Relaxed structures: Sb4Te3

The amount of Se in Sb4Te3 was varied, by putting it in place of one Te atom (3-fold site) in cells of 63, 28 and 14 atoms. In each cell the atoms and the lattice relaxed.

Sb4Te3 (R-3m), relaxed in mBEEF (VASP):
{"group": "R-3m", "cell": {"a": 4.318, "c": 40.416}, "sites": [["Sb", "6c", 0, 0, 0.1477], ["Sb", "6c", 0, 0, 0.2856], ["Te", "3a", 0, 0, 0], ["Te", "6c", 0, 0, 0.4228]]}

Sb4Te3 (R-3m), relaxed in HSE12s (our DFT code):
{"group": "R-3m", "cell": {"a": 4.298, "c": 42.476}, "sites": [["Sb", "6c", 0, 0, 0.1489], ["Sb", "6c", 0, 0, 0.2872], ["Te", "3a", 0, 0, 0], ["Te", "6c", 0, 0, 0.4187]]}

Se substituting for Te (3-fold site) in Sb4Te3 (R-3m), 3.7% Se, relaxed in r2SCAN (our DFT code):
63
Lattice="12.9244 -0.0035 -0.0023 6.4592 11.1946 -0.0023 -4.311 -2.4889 14.4656" pbc="T T T"
Te 6.465 3.732 0.006
Te 10.769 3.711 0.037
Te 15.074 3.731 0.004
Te 8.598 7.47 0.037
Te 12.938 7.47 0.036
Te 10.768 11.189 0.004
Sb 2.15 1.242 2.005
Sb 6.468 1.24 2.003
Sb 10.772 1.178 1.976
Sb 4.308 4.982 2.003
Sb 8.613 4.973 2
Sb 12.928 4.972 1.998
Sb 6.406 8.74 1.976
Sb 10.769 8.71 1.998
Sb 15.134 8.738 1.975
Se 17.231 9.948 3.421
Te 4.307 2.487 3.687
Te 8.627 2.462 3.679
Te 12.915 2.461 3.678
Te 6.446 6.24 3.679
Te 10.77 6.218 3.684
Te 15.093 6.236 3.677
Te 8.589 9.955 3.678
Te 12.947 9.952 3.677
Sb 4.305 -0.011 6.439
Sb 2.143 3.734 6.439
Sb 6.467 3.734 6.43
Sb -0.02 -0.011 6.464
Sb 8.635 -0.016 6.453
Sb 10.769 3.723 6.467
Sb 4.303 7.486 6.453
Sb 8.609 7.464 6.467
Sb 12.923 7.461 6.466
Sb 2.146 1.239 7.962
Sb 6.469 1.238 7.951
Sb 10.766 1.24 8.001
Sb 4.307 4.983 7.951
Sb 8.608 4.97 7.98
Sb 12.925 4.97 7.985
Sb 6.456 8.704 8.001
Sb 10.766 8.708 7.985
Sb 15.073 8.703 7.997
Te -2.158 -1.246 10.808
Te 2.149 -1.245 10.805
Te 6.458 -1.24 10.793
Te -0.004 2.484 10.805
Te 4.314 2.491 10.806
Te 8.601 2.488 10.804
Te 2.156 6.213 10.793
Te 6.455 6.204 10.804
Te 10.758 6.211 10.791
Sb -0.005 -0.003 12.502
Sb 4.302 0.001 12.492
Sb 8.612 0 12.492
Sb 2.152 3.726 12.492
Sb 6.456 3.727 12.504
Sb 10.761 3.723 12.491
Sb 4.306 7.458 12.492
Sb 8.604 7.458 12.491
Sb 12.918 7.458 12.464
Te -4.307 -2.487 14.461
Te 4.302 -2.489 14.46
Te -0.005 4.97 14.46

Se substituting for Te (3-fold site) in Sb4Te3 (R-3m), 3.7% Se, relaxed in PBEsol (our DFT code):
63
Lattice="12.8687 -0.0302 0.0203 6.4082 11.1598 0.0203 -4.2621 -2.4607 13.5038" pbc="T T T"
Te 4.29 -0.012 0.013
Te 2.135 3.721 0.013
Te 6.43 3.713 0.015
Te 19.275 11.128 0.04
Te 10.713 3.665 0.059
Te 8.53 7.445 0.059
Te 12.879 7.436 0.067
Sb 10.721 1.146 1.989
Sb 2.139 1.235 1.957
Sb 6.437 1.225 1.958
Sb 8.568 4.947 1.971
Sb 12.858 4.935 1.976
Sb 4.28 4.962 1.958
Sb 6.353 8.711 1.989
Sb 10.702 8.668 1.976
Sb 15.057 8.693 1.997
Se 17.127 9.888 3.495
Te 4.279 2.47 3.646
Te 12.85 2.436 3.667
Te 8.574 2.45 3.656
Te 6.409 6.2 3.656
Te 10.705 6.18 3.667
Te 15.002 6.181 3.669
Te 8.535 9.911 3.667
Te 12.854 9.902 3.669
Sb -0.011 -0.006 5.967
Sb 4.303 -0.011 5.979
Sb 8.617 -0.029 5.968
Sb 2.142 3.732 5.979
Sb 6.444 3.721 5.979
Sb 10.727 3.705 6.013
Sb 8.572 7.437 6.013
Sb 12.865 7.428 6.017
Sb 4.283 7.477 5.968
Sb 2.134 1.232 7.503
Sb 6.466 1.221 7.503
Sb 10.727 1.217 7.544
Sb 8.572 4.949 7.545
Sb 4.29 4.989 7.503
Sb 6.417 8.681 7.544
Sb 12.867 4.941 7.555
Sb 10.713 8.673 7.555
Sb 15.008 8.665 7.555
Te -2.117 -1.222 9.884
Te 2.173 -1.23 9.882
Te 6.469 -1.237 9.88
Te 0.021 2.497 9.882
Te 4.324 2.497 9.891
Te 8.588 2.479 9.905
Te 2.163 6.22 9.88
Te 6.441 6.198 9.905
Te 10.733 6.197 9.899
Sb 0.02 0.012 11.58
Sb 4.314 0.005 11.576
Sb 8.597 -0.009 11.595
Sb 2.162 3.733 11.576
Sb 6.444 3.72 11.612
Sb 10.733 3.711 11.596
Sb 4.291 7.45 11.595
Sb 8.581 7.44 11.596
Sb 12.876 7.434 11.587
Te 4.318 -2.479 13.513
Te 0.013 4.979 13.513

Se substituting for Te (3-fold site) in Sb4Te3 (R-3m), 3.7% Se, relaxed in HSE06 (our DFT code):
63
Lattice="12.8702 -0.0023 0 6.4331 11.147 0 -4.2906 -2.4772 14.1739" pbc="T T T"
Te 6.438 3.717 0.007
Te 10.724 3.695 0.037
Te 15.011 3.717 0.005
Te 8.561 7.44 0.037
Te 12.886 7.44 0.037
Te 10.724 11.141 0.005
Sb 2.141 1.236 1.989
Sb 6.44 1.235 1.988
Sb 10.727 1.173 1.957
Sb 4.289 4.96 1.988
Sb 8.576 4.951 1.984
Sb 12.873 4.952 1.983
Sb 6.38 8.703 1.957
Sb 10.725 8.673 1.983
Sb 15.072 8.702 1.959
Se 17.158 9.906 3.391
Te 8.587 2.454 3.65
Te 12.86 2.453 3.65
Te 6.418 6.21 3.65
Te 15.026 6.208 3.65
Te 8.554 9.911 3.65
Te 12.889 9.909 3.65
Te 4.287 2.475 3.658
Te 10.723 6.191 3.656
Sb -0.015 -0.009 6.329
Sb 4.289 -0.009 6.301
Sb 8.597 -0.013 6.32
Sb 2.137 3.719 6.301
Sb 6.441 3.719 6.292
Sb 10.726 3.709 6.329
Sb 8.575 7.435 6.329
Sb 12.871 7.431 6.33
Sb 4.287 7.452 6.32
Sb 2.138 1.235 7.823
Sb 6.441 1.233 7.812
Sb 8.573 4.95 7.836
Sb 12.871 4.95 7.844
Sb 4.289 4.962 7.812
Sb 10.722 8.671 7.844
Sb 10.721 1.236 7.862
Sb 6.431 8.666 7.862
Sb 15.01 8.666 7.86
Te -2.143 -1.237 10.545
Te 2.144 -1.237 10.542
Te 6.436 -1.231 10.531
Te 0.001 2.475 10.542
Te 4.301 2.483 10.544
Te 8.57 2.482 10.541
Te 2.152 6.189 10.531
Te 6.434 6.181 10.541
Te 10.719 6.188 10.53
Sb -0.001 -0.001 12.227
Sb 4.288 0.004 12.216
Sb 8.58 0.004 12.218
Sb 2.147 3.711 12.216
Sb 6.434 3.715 12.229
Sb 10.72 3.709 12.216
Sb 4.293 7.428 12.218
Sb 8.572 7.429 12.216
Sb 12.868 7.429 12.189
Te -4.286 -2.474 14.167
Te 4.285 -2.476 14.168
Te -0.002 4.95 14.168

Se substituting for Te (3-fold site) in Sb4Te3 (R-3m), 8.33% Se, relaxed in r2SCAN (our DFT code):
{"group": "R3m", "cell": {"a": 8.596, "c": 43.436}, "sites": [["Sb", "3a", 0, 0, 0.2107], ["Sb", "3a", 0, 0, 0.3509], ["Sb", "3a", 0, 0, 0.651], ["Sb", "3a", 0, 0, 0.785], ["Sb", "9b", 0.0012, 0.5006, 0.6495], ["Sb", "9b", 0.0018, 0.5009, 0.2122], ["Sb", "9b", 0.008, 0.504, 0.7875], ["Sb", "9b", 0.1682, 0.3365, 0.6854], ["Se", "3a", 0, 0, 0.0875], ["Te", "3a", 0, 0, 0.4985], ["Te", "3a", 0, 0, 0.9175], ["Te", "9b", 0.0002, 0.5001, 0.9176], ["Te", "9b", 0.0003, 0.5002, 0.4995], ["Te", "9b", 0.0009, 0.5004, 0.0813]]}

Se substituting for Te (3-fold site) in Sb4Te3 (R-3m), 8.33% Se, relaxed in PBEsol (our DFT code):
{"group": "R3m", "cell": {"a": 8.567, "c": 40.511}, "sites": [["Sb", "3a", 0, 0, 0.2155], ["Sb", "3a", 0, 0, 0.3505], ["Sb", "3a", 0, 0, 0.648], ["Sb", "3a", 0, 0, 0.7854], ["Sb", "9b", 0.0038, 0.5019, 0.6466], ["Sb", "9b", 0.1675, 0.335, 0.6856], ["Sb", "9b", 0.1676, 0.3351, 0.119], ["Sb", "9b", 0.1707, 0.3414, 0.5488], ["Se", "3a", 0, 0, 0.9189], ["Te", "3a", 0, 0, 0.0774], ["Te", "3a", 0, 0, 0.5022], ["Te", "9b", 0.0003, 0.5002, 0.5003], ["Te", "9b", 0.0009, 0.5005, 0.0768], ["Te", "9b", 0.1668, 0.3336, 0.2569]]}

Se substituting for Te (3-fold site) in Sb4Te3 (R-3m), 8.33% Se, relaxed in HSE06 (our DFT code):
{"group": "R3m", "cell": {"a": 8.557, "c": 42.644}, "sites": [["Sb", "3a", 0, 0, 0.2158], ["Sb", "3a", 0, 0, 0.3496], ["Sb", "3a", 0, 0, 0.6489], ["Sb", "3a", 0, 0, 0.7891], ["Sb", "9b", 0.0029, 0.5015, 0.6479], ["Sb", "9b", 0.1671, 0.3342, 0.6844], ["Sb", "9b", 0.1678, 0.3355, 0.1204], ["Sb", "9b", 0.1709, 0.3417, 0.5461], ["Se", "3a", 0, 0, 0.9132], ["Te", "3a", 0, 0, 0.0813], ["Te", "3a", 0, 0, 0.5014], ["Te", "9b", 0.1669, 0.3338, 0.8337], ["Te", "9b", 0.167, 0.334, 0.4147], ["Te", "9b", 0.1673, 0.3345, 0.2531]]}

Se substituting for Te (3-fold site) in Sb4Te3 (R-3m), 16.7% Se, relaxed in r2SCAN (our DFT code):
14
Lattice="4.2868 0 0 -2.1434 -3.7124 0 2.1434 1.2375 -28.7045" pbc="T T T"
Sb 2.143 -1.237 -26.783
Te 4.287 0 -25.08
Sb 0 -2.475 -22.227
Sb 2.143 -1.237 -20.691
Te 4.287 0 -17.86
Sb 0 -2.475 -16.155
Te 2.143 -1.237 -14.145
Sb 4.287 0 -12.167
Se 0 -2.475 -10.748
Sb 2.143 -1.237 -8.188
Sb 4.287 0 -6.655
Te 0 -2.475 -3.758
Sb 2.143 -1.237 -2.063
Te 4.287 0 -0.06

Se substituting for Te (3-fold site) in Sb4Te3 (R-3m), 16.7% Se, relaxed in PBEsol (our DFT code):
14
Lattice="4.2739 0 0 -2.1369 -3.7013 0 2.1369 1.2338 -26.8173" pbc="T T T"
Sb 2.137 -1.234 -24.926
Te 4.274 0 -23.216
Sb 0 -2.468 -20.832
Sb 2.137 -1.234 -19.282
Te 4.274 0 -16.895
Sb 0 -2.468 -15.19
Te 2.137 -1.234 -13.211
Sb 4.274 0 -11.274
Se 0 -2.468 -9.85
Sb 2.137 -1.234 -7.687
Sb 4.274 0 -6.14
Te 0 -2.468 -3.727
Sb 2.137 -1.234 -2.03
Te 4.274 0 -0.054

Se substituting for Te (3-fold site) in Sb4Te3 (R-3m), 16.7% Se, relaxed in mBEEF (VASP):
14
Lattice="4.2878 0 0 -2.1439 -3.7134 0 2.1439 1.2378 -27.0633" pbc="T T T"
Sb 2.144 -1.238 -25.122
Te 4.288 0 -23.421
Sb 0 -2.476 -21.033
Sb 2.144 -1.238 -19.491
Te 4.288 0 -17.103
Sb 0 -2.476 -15.404
Te 2.144 -1.238 -13.443
Sb 4.288 0 -11.509
Se 0 -2.476 -10.093
Sb 2.144 -1.238 -7.608
Sb 4.288 0 -6.079
Te 0 -2.476 -3.647
Sb 2.144 -1.238 -1.961
Te 0 0 0.002

Se substituting for Te (3-fold site) in Sb4Te3 (R-3m), 16.7% Se, relaxed in HSE06 (our DFT code):
14
Lattice="4.2679 0 0 -2.1339 -3.6961 0 2.1339 1.232 -28.1395" pbc="T T T"
Sb 2.134 -1.232 -26.223
Te 4.268 0 -24.534
Sb 0 -2.464 -21.814
Sb 2.134 -1.232 -20.283
Te 4.268 0 -17.569
Sb 0 -2.464 -15.879
Te 2.134 -1.232 -13.882
Sb 4.268 0 -11.921
Se 0 -2.464 -10.511
Sb 2.134 -1.232 -8.007
Sb 4.268 0 -6.479
Te 0 -2.464 -3.718
Sb 2.134 -1.232 -2.038
Te 4.268 0 -0.049

Se substituting for Te (3-fold site) in Sb4Te3 (R-3m), 16.7% Se, relaxed in HSE12s (our DFT code):
14
Lattice="4.2683 0 0 -2.1342 -3.6965 0 2.1342 1.2322 -28.1107" pbc="T T T"
Sb 2.134 -1.232 -26.199
Te 4.268 0 -24.516
Sb 0 -2.464 -21.787
Sb 2.134 -1.232 -20.263
Te 4.268 0 -17.543
Sb 0 -2.464 -15.859
Te 2.134 -1.232 -13.866
Sb 4.268 0 -11.908
Se 0 -2.464 -10.506
Sb 2.134 -1.232 -8
Sb 4.268 0 -6.478
Te 0 -2.464 -3.71
Sb 2.134 -1.232 -2.036
Te 4.268 0 -0.05
